Relaxed point defects in FeMg12O13 (R-3)

Each is one defect in a periodic cell, named by the atoms that it adds and removes. Nearby atoms may have rearranged, and its site needn't be the most stable one. Unless it was free, the lattice is the bulk crystal's, which may come from another functional.

One interstitial H atom (FeHMg12O13, net moment 3 μB), relaxed in r2SCAN+U with the lattice free:
27
Lattice="-0.0008 6.2279 -2.4595 5.4554 -3.1293 -2.4965 -5.3972 -3.0948 -2.4127" pbc="T T T"
H -0.957 0.075 -6.406
O 0.442 -1.696 -6.088
O 1.266 1.262 -6.118
O -1.805 0.572 -6.023
Mg 1.653 -0.441 -4.958
Mg 2.477 2.418 -4.974
Mg 0.851 -3.347 -4.917
Mg -0.413 1.756 -4.877
Mg -1.243 -1.232 -4.827
Mg -3.42 1.029 -4.838
O -0.81 -2.861 -3.677
O 2.108 -2.13 -3.714
O -2.931 -0.697 -3.666
O -0.015 0.04 -3.702
O 2.921 0.789 -3.729
O -2.123 2.202 -3.68
O 0.814 2.927 -3.698
Mg 3.346 -0.91 -2.554
Mg -2.522 -2.379 -2.451
Mg 0.435 -1.639 -2.465
Mg -1.697 0.523 -2.452
Mg 1.245 1.244 -2.499
Mg -0.869 3.445 -2.47
O 1.786 -0.494 -1.358
O -1.312 -1.186 -1.275
O -0.473 1.785 -1.302
Fe 0.116 0.071 -0.216
